Relaxed structures: BiGa on amorphous Al2O3

The learned potential PET-MAD made the oxide and the electrode by melting and quenching. DFT then relaxed the atoms toward forces of 0.1 eV/Å.

A periodic stack of oxide and electrode (Al58Bi23Ga22O87), relaxed in r2SCAN:
190
Lattice="10.5 0 0 0 10.5 0 0 0 28.4612" pbc="T T T"
Al 2.818 6.241 0.2
O 6.142 3.932 0.314
O 2.75 4.499 0.427
O 8.989 4.896 0.356
O 6.441 6.429 0.416
Al 0.221 0.854 0.53
Al 5.693 2.22 0.488
O 3.925 1.805 0.68
Al 3.464 0.048 0.837
O 1.642 10.199 0.863
Al 2.607 2.948 1.038
O 0.976 6.459 0.979
Al 1.078 8.282 1.067
Al 7.41 5.168 1.214
Al 5.622 7.942 1.155
O 9.705 8.615 1.35
Al 10.099 5.618 1.542
O 4.051 6.958 1.501
O 4.84 9.747 1.63
O 10.089 1.51 2.024
O 6.146 1.71 2.119
O 8.686 6.452 2.322
O 6.573 8.062 2.634
O 0.184 4.457 2.717
O 1.946 8.165 2.663
O 7.998 10.167 2.727
Al 6.213 10.441 2.661
O 2.25 2.694 2.757
O 7.204 4.515 2.82
Al 8.462 8.389 2.786
Al 0.451 2.724 2.966
Al 3.272 6.939 3.128
Al 6.487 2.992 3.347
Al 9.097 0.812 3.681
O 2.661 5.364 3.673
Al 7.979 5.846 3.929
O 7.802 2.114 4.071
Al 1.069 8.691 4.069
O 4.922 3.347 4.175
Al 3.021 3.597 4.194
O 10.211 9.768 4.161
Al 0.742 5.291 4.308
O 5.745 9.965 4.272
O 10.398 1.951 4.397
Al 6.057 8.019 4.431
O 4.204 7.712 4.488
O 8.247 7.741 4.46
O 6.344 6.196 4.74
O 9.411 5.222 4.795
O 0.796 7.061 4.777
O 2.232 9.56 5.04
O 1.435 3.848 5.167
O 3.334 2.084 5.568
O 8.61 0.509 5.729
Al 7.946 2.2 5.893
Al 4.948 2.805 5.937
Al 3.379 8.46 5.899
Al 2.685 0.508 6.004
Al 0.491 2.532 5.976
O 7.344 3.922 5.98
Al 10.099 10.182 6.005
Al 5.846 10.3 5.998
O 6.575 8.669 6.222
O 6.163 1.539 6.278
Al 6.323 5.311 6.289
Al 8.162 7.852 6.272
O 0.969 0.826 6.45
Al 9.019 4.812 6.506
O 4.131 9.999 6.534
Al 0.648 7.187 6.61
O 9.84 8.498 6.64
O 9.47 3.05 6.666
O 4.887 4.366 6.778
O 7.812 6.216 6.917
O 2.319 7.566 6.918
O 10.458 5.697 7.201
Ga 4.471 4.25 8.865
Bi 1.936 3.07 9.091
Bi 8.915 0.608 9.213
Ga 0.608 5.458 9.169
Ga 2.251 7.386 9.319
Bi 5.212 6.943 9.627
Bi 1.604 10.131 9.575
Ga 5.456 1.84 9.677
Ga 6.881 4.054 9.815
Ga 9.369 3.422 9.967
Ga 4.527 9.99 10.037
Bi 8.935 7.005 10.339
Ga 7.065 9.388 10.385
Ga 3.407 6.805 11.766
Ga 9.457 0.267 11.897
Ga 1.752 2.85 11.897
Bi 0.79 8.441 12.024
Ga 3.683 1.224 12.372
Bi 5.856 3.114 12.454
Ga 9.614 2.954 12.638
Bi 8.528 5.621 13.147
Ga 7.588 9.238 13.054
Bi 4.41 9.012 13.231
Bi 3.443 4.624 13.384
Ga 7.785 1.347 13.826
Ga 9.326 8.072 14.563
Bi 2.637 1.524 15.105
Bi 1.924 8.944 15.24
Bi 6.349 7.127 15.405
Bi 10.352 2.602 15.465
Bi 1.115 5.471 15.738
Ga 6.319 10.118 15.796
Bi 6.814 2.875 16.528
Ga 8.951 9.611 16.62
Ga 9.409 6.744 16.959
Ga 4.031 2.536 17.292
Ga 4.434 6.428 17.388
Ga 4.523 0.29 18.099
Bi 7.096 5.584 18.106
Bi 2.897 8.609 18.145
Bi 0.112 0.919 18.167
Bi 2.606 4.635 18.256
Bi 6.99 9.265 18.775
Bi 10.238 8.469 19.026
Bi 7.786 1.751 19.153
O 3.421 8.703 21.309
O 0.187 2.628 21.472
O 6.442 7.406 21.482
O 1.652 5.285 21.835
O 0.543 9.953 21.827
Al 4.804 7.842 21.934
O 5.851 3.25 22.018
Al 10.347 1.088 22.118
O 4.385 6.027 22.215
O 9.469 7.366 22.213
Al 2.097 9.261 22.251
O 8.811 0.303 22.403
Al 0.476 6.466 22.442
Al 0.835 3.797 22.509
Al 5.69 4.854 22.595
Al 7.681 7.12 22.621
Al 9.468 9.186 22.808
Al 3.111 5.063 23.012
O 1.597 7.692 23.052
O 6.694 0.7 23.421
Al 5.857 2.22 23.432
O 2.326 3.432 23.365
O 7.126 5.592 23.438
O 5.057 8.946 23.367
O 10.461 5.076 23.569
O 7.873 8.54 23.66
O 2.387 10.317 23.708
O 10.279 1.533 23.935
Al 8.363 1.264 24.004
O 4.651 4.238 24.026
Al 6.584 9.622 24.138
O 4.396 1.417 24.252
O 10.325 9.393 24.349
O 7.389 2.903 24.354
Al 4.056 10.011 24.431
O 2.924 5.893 24.626
Al 3.141 2.547 24.652
Al 2.15 7.429 24.696
Al 0.919 0.357 24.782
Al 7.329 4.578 24.934
Al 10.432 5.443 25.277
O 3.167 8.628 25.439
O 8.191 0.345 25.528
O 0.603 7.061 25.518
O 1.818 1.72 25.592
Al 4.17 5.036 25.645
O 5.565 9.807 25.599
O 8.764 5.147 25.822
Al 10.236 8.623 25.911
O 6.005 4.966 26.092
O 3.287 3.565 26.153
O 0.991 9.844 26.44
O 0.513 4.321 26.562
Al 1.713 3.022 26.817
O 9.096 8.128 27.05
Al 2.538 9.175 26.976
Al 8.145 1.135 27.055
O 8.757 2.671 27.219
Al 9.332 4.21 27.245
O 4.051 5.993 27.264
Al 5.689 10.048 27.298
O 6.412 1.133 27.73
O 3.918 10.057 27.652
Al 5.605 5.337 27.773
O 2.229 7.927 28.129
O 9.225 0.211 28.183
O 1.291 2.249 28.402
O 6.719 9.009 28.391
Al 8.603 9.037 28.389

A periodic stack of oxide and electrode (Al58Bi23Ga22O87), relaxed in r2SCAN:
190
Lattice="10.5 0 0 0 10.5 0 0 0 28.2109" pbc="T T T"
O 4.745 2.755 0.094
O 4.115 5.679 0.109
O 6.035 0.165 0.23
O 10.334 7.728 0.25
O 6.937 4.443 0.336
Al 5.929 8.963 0.39
Al 5.256 4.41 0.601
O 0.53 1.993 0.752
O 7.628 8.419 0.779
Al 0.773 3.755 0.857
Al 5.83 1.621 1.064
Al 2.62 5.645 1.09
O 0.617 9.925 1.277
O 4.59 8.63 1.42
Al 8.062 3.838 1.492
O 7.536 2.079 1.631
O 2.371 3.973 1.706
O 9.812 4.288 1.699
O 1.89 7.017 1.944
Al 0.451 8.215 1.972
Al 0.845 0.926 2.194
O 4.951 4.395 2.4
Al 7.812 8.026 2.513
O 4.834 1.738 2.554
O 9.402 7.267 2.621
Al 3.491 3.095 2.786
O 6.307 7.129 2.84
Al 8.169 0.913 2.85
O 2.414 1.32 2.859
O 7.802 4.853 2.921
Al 4.766 8.052 3.016
O 9.908 0.98 3.194
Al 9.586 5.504 3.17
O 7.625 9.698 3.162
Al 6.159 5.397 3.281
Al 3.91 0.582 3.522
O 3.841 6.739 3.763
Al 2.028 6.924 3.774
O 1.003 8.501 3.783
O 0.778 5.639 3.874
O 4.478 9.486 4.064
O 7.724 1.567 4.369
O 2.952 3.635 4.411
O 10.439 2.917 4.933
O 6.215 5.439 5.032
O 9.229 5.524 4.989
Al 7.646 9.495 5.005
O 3.925 1.307 5.112
Al 9.734 1.289 5.085
O 7.688 7.809 5.11
Al 0.282 9.192 5.296
O 9.233 10.065 5.391
Al 1.469 3.56 5.508
O 1.008 0.311 5.598
Al 7.736 6.198 5.622
Al 3.956 6.409 5.644
O 2.204 6.643 5.598
Al 0.455 6.177 5.684
Al 3.996 3.02 5.819
Al 7.047 1.611 5.967
Al 4.786 9.444 5.965
O 6.414 10.362 5.984
Al 2.559 0.813 6.237
Al 9.317 3.866 6.153
O 4.883 7.74 6.207
O 5.768 2.786 6.321
O 4.247 4.774 6.376
O 10.49 7.787 6.364
O 8.682 2.168 6.533
O 0.477 4.641 6.582
O 2.429 2.546 6.662
Al 6.034 4.528 6.653
O 7.836 4.778 6.798
O 3.481 10.056 6.948
Ga 10.486 8.132 8.385
Bi 6.133 5.961 9.129
Bi 2.795 8.427 9.1
Bi 2.949 5.363 9.304
Bi 8.268 9.747 9.378
Bi 10.277 5.516 9.551
Ga 7.914 4.096 9.969
Ga 5.554 8.697 10.202
Ga 8.957 1.779 10.605
Bi 0.936 2.102 11.939
Bi 9.319 8.721 11.95
Bi 1.974 9.325 11.938
Ga 3.459 5.131 12.027
Bi 4.273 2.409 12.062
Ga 0.67 4.973 12.277
Bi 5.893 6.492 12.339
Ga 8.717 5.791 12.366
Ga 5.033 9.806 12.533
Bi 7.321 2.804 12.739
Ga 2.064 6.854 13.251
Ga 7.496 10.368 13.378
Ga 0.571 1.113 14.565
Ga 3.439 3.032 14.715
Bi 8.093 6.756 15.247
Ga 5.886 8.62 15.244
Bi 4.162 6.377 15.394
Bi 4.025 0.184 15.526
Ga 9.22 9.855 15.529
Bi 0.814 6.816 15.718
Bi 0.896 3.498 15.837
Ga 7.027 0.646 15.886
Bi 7.995 3.528 15.861
Ga 1.358 9.623 15.926
Ga 5.246 3.666 16.169
Ga 7.721 7.514 17.935
Ga 2.833 6.275 18.016
Ga 1.55 2.424 18.417
Bi 8.079 10.146 18.459
Bi 4.809 0.302 18.6
Bi 0.908 10.284 18.642
Bi 4.308 3.553 18.807
Bi 8.746 5.107 18.8
Ga 3.237 8.622 18.998
Ga 1.231 4.745 19.241
Bi 5.509 6.427 19.208
O 3.284 8.141 21.07
Al 7.597 4.23 21.212
O 5.248 0.142 21.333
O 1.776 5.306 21.301
O 8.962 3.268 21.363
Al 2.105 6.974 21.646
O 0.492 7.811 21.721
O 6.133 3.152 21.886
Al 4.076 9.509 21.943
O 0.918 2.539 22.032
O 2.5 10.421 22.039
O 10.223 0.266 22.218
Al 6.239 1.296 22.183
O 7.83 5.802 22.213
Al 0.934 9.524 22.202
Al 9.163 7.105 22.298
Al 9.668 2.086 22.37
O 3.301 2.991 22.365
Al 1.77 4.006 22.43
O 7.931 1.089 22.518
O 8.332 8.567 22.503
Al 2.24 1.537 22.641
Al 4.776 3.805 22.834
O 4.951 5.582 22.946
Al 8.737 10.128 23.009
O 2.514 6.934 23.413
O 4.555 8.866 23.546
Al 6.673 5.658 23.564
O 5.543 1.056 23.807
O 9.911 6.603 23.832
Al 4.303 7.052 23.982
O 0.953 9.133 23.964
O 9.822 2.727 24.114
O 1.755 4.176 24.237
Al 1.007 7.408 24.235
O 1.701 1.256 24.308
O 7.115 4.154 24.318
O 4.614 3.547 24.634
O 6.187 7.001 24.579
O 9.223 10.375 24.712
Al 4.992 10.141 24.979
Al 0.509 0.033 25.075
Al 5.777 2.259 25.109
Al 0.936 2.701 25.136
Al 8.492 3.392 25.084
Al 3.193 4.384 25.32
O 3.788 6.092 25.567
Al 9.517 6.227 25.553
O 6.718 9.704 25.589
O 7.473 2.006 25.762
O 0.679 6.812 25.871
Al 6.818 7.955 25.87
Al 8.108 0.334 26.013
O 4.694 1.192 26.047
O 9.303 4.609 26.029
O 3.948 9.068 26.006
O 0.202 1.541 26.286
O 8.486 7.537 26.332
O 2.527 3.168 26.433
O 0.977 9.649 26.568
Al 4.129 7.052 27.058
Al 2.65 9.469 27.087
Al 3.562 1.9 27.186
O 5.762 7.714 27.271
O 9.042 10.278 27.443
Al 1.049 6.914 27.544
O 2.597 7.742 27.663
Al 0.478 0.528 27.761
O 2.594 0.582 27.815
Al 8.943 8.549 27.812
O 1.269 5.273 28.155

A periodic stack of oxide and electrode (Al58Bi23Ga22O87), relaxed in r2SCAN:
190
Lattice="10.5 0 0 0 10.5 0 0 0 28.9533" pbc="T T T"
O 7.711 9.727 0.02
Al 3.44 1.483 0.205
O 4.327 3.04 0.237
O 5.396 7.742 0.313
Al 8.96 5.457 0.357
Al 1.746 5.68 0.372
O 4.785 0.147 0.505
O 8.341 3.752 0.593
Al 4.141 9.012 0.593
Al 6.023 3.383 0.665
Al 9.529 9.761 0.715
Al 6.505 0.151 0.897
O 6.864 1.85 0.881
O 0.101 5.207 0.883
O 0.907 9.762 0.923
O 9.565 0.997 0.963
O 7.938 6.627 0.966
O 1.923 7.289 1.103
Al 0.937 1.018 1.474
O 5.543 4.999 1.504
Al 6.332 6.656 1.461
Al 8.576 2.269 1.669
O 2.282 4.716 1.907
O 2.771 1.456 2.009
O 9.184 8.927 2.209
O 3.684 9.059 2.301
O 0.111 2.67 2.416
Al 0.584 4.383 2.443
Al 3.958 4.896 2.401
O 6.499 9.903 2.572
Al 2.59 7.706 2.697
O 3.913 6.526 3.109
O 6.586 7.327 3.118
O 7.827 2.221 3.22
Al 7.74 8.728 3.219
O 0.584 0.287 3.276
Al 3.421 2.108 3.489
Al 10.429 9.163 3.471
Al 4.873 9.829 3.457
O 4.31 3.684 3.626
O 1.28 8.032 3.84
O 4.844 1.066 3.853
O 10.379 4.886 3.909
Al 0.422 1.86 4.011
Al 6.636 1.559 4.282
Al 5.21 7.1 4.264
O 1.987 2.655 4.48
O 8.986 8.743 4.542
O 4.799 8.681 4.721
O 7.279 0.289 5.256
Al 5.014 4.045 5.277
O 5.646 5.713 5.255
O 9.964 1.546 5.399
O 2.145 5.833 5.421
O 6.307 2.867 5.452
Al 9.95 5.13 5.561
Al 1.355 7.364 5.603
Al 2.115 4.121 5.709
O 10.18 6.827 6.037
O 8.316 4.738 6.102
Al 8.66 0.57 6.204
Al 8.962 8.127 6.223
O 3.696 3.758 6.359
O 0.489 3.909 6.49
Al 6.912 5.842 6.572
O 1.511 8.775 6.571
O 7.471 7.428 6.665
Al 7.421 3.323 6.769
Al 10.379 2.321 6.99
O 9.441 9.673 7.011
O 8.56 2.094 7.29
O 6.298 4.461 7.534
Al 0.721 9.888 7.627
O 0.851 1.117 7.684
Ga 4.404 4.025 8.321
Bi 4.757 9.828 8.264
Bi 3.922 6.617 9.097
Ga 4.336 1.799 9.34
Ga 2.609 9.373 9.905
Bi 8.738 8.509 10.276
Ga 0.303 0.057 10.431
Bi 9.792 2.698 10.873
Bi 5.934 9.534 11.105
Bi 6.371 2.707 11.22
Ga 3.13 4.985 11.324
Bi 6.116 6.028 11.288
Bi 2.635 2.26 11.45
Ga 9.394 6.099 11.965
Ga 2.531 9.272 12.429
Ga 1.424 6.229 12.685
Ga 4.043 7.132 12.883
Bi 10.097 8.944 12.998
Ga 7.159 0.8 13.129
Ga 9.764 1.321 13.32
Ga 9.73 3.94 13.639
Bi 3.288 0.859 14.303
Bi 7.627 6.27 14.622
Bi 6.354 9.116 14.684
Bi 7.035 3.088 14.807
Bi 3.867 4.175 14.985
Ga 1.079 5.046 15.125
Ga 0.839 1.96 15.206
Ga 4.148 7.1 15.542
Ga 1.668 7.356 16.446
Ga 9.764 6.316 16.537
Bi 0.356 10.023 16.607
Ga 0.093 3.468 17.047
Bi 4.237 10.49 17.323
Bi 7.652 10.464 17.274
Ga 7.001 5.806 17.456
Bi 4.562 3.184 17.793
Ga 4.905 7.283 17.919
Bi 7.934 3.107 17.957
Ga 8.99 7.171 18.792
Bi 1.762 0.351 19.14
Bi 1.818 3.588 19.125
Bi 2.496 6.656 19.118
Bi 6.704 8.606 19.456
Ga 0.538 8.42 19.614
O 8.753 5.81 20.757
Al 9.529 4.491 21.613
O 0.16 8.346 21.666
O 10.373 2.936 21.751
Al 9.521 7.029 21.756
O 8.572 0.527 22.057
O 2.024 1.28 22.433
Al 1.578 2.938 22.427
O 0.132 5.655 22.393
O 2.801 4.326 22.512
O 5.959 5.832 22.532
Al 9.059 2.057 22.603
O 8.152 3.705 22.594
O 8.196 7.943 22.73
Al 4.348 5.098 22.938
Al 8.585 9.698 23.136
Al 0.924 8.627 23.19
O 2.544 9.254 23.271
Al 1.678 5.595 23.448
O 3.42 6.512 23.425
Al 6.724 7.204 23.43
Al 6.925 4.604 23.45
Al 2.904 0.522 23.69
O 5.395 3.817 23.906
O 10.189 9.603 24.014
O 1.037 3.662 24.058
Al 3.698 8.138 24.147
O 5.522 8.306 24.067
O 1.023 7.159 24.186
O 9.255 1.968 24.365
O 7.457 10.137 24.438
O 3.282 2.098 24.519
O 7.436 5.941 24.584
O 4.057 10.218 24.852
Al 4.888 2.553 25.141
Al 5.816 9.927 25.109
Al 10.104 3.287 25.354
Al 2.349 3.474 25.394
Al 8.046 1.162 25.524
O 6.189 1.409 25.51
O 9.888 5.116 25.51
O 2.143 5.344 25.557
Al 0.584 6.449 25.801
O 3.179 7.982 25.842
Al 10.238 9.43 25.768
O 9.708 7.682 25.95
Al 8.486 6.295 26.053
O 1.037 2.625 26.311
O 3.982 3.561 26.284
O 1.227 10.124 26.422
O 8.613 2.671 26.527
O 8.856 10.29 26.505
Al 3.484 9.655 26.645
Al 3.014 6.434 26.794
O 5.349 9.236 26.768
O 7.386 7.555 26.932
O 4.815 6.162 26.999
Al 1.595 1.2 27.196
O 3.345 0.86 27.333
Al 5.705 7.61 27.423
O 1.309 6.884 27.506
Al 8.366 8.889 27.549
O 8.606 5.328 27.586
Al 7.962 3.701 27.727
Al 4.494 4.377 27.738
O 6.249 3.94 27.925
O 2.991 5.2 28.234
O 2.982 8.869 28.258
O 9.922 8.594 28.358
Al 1.25 8.419 28.699
O 1.591 1.676 28.874
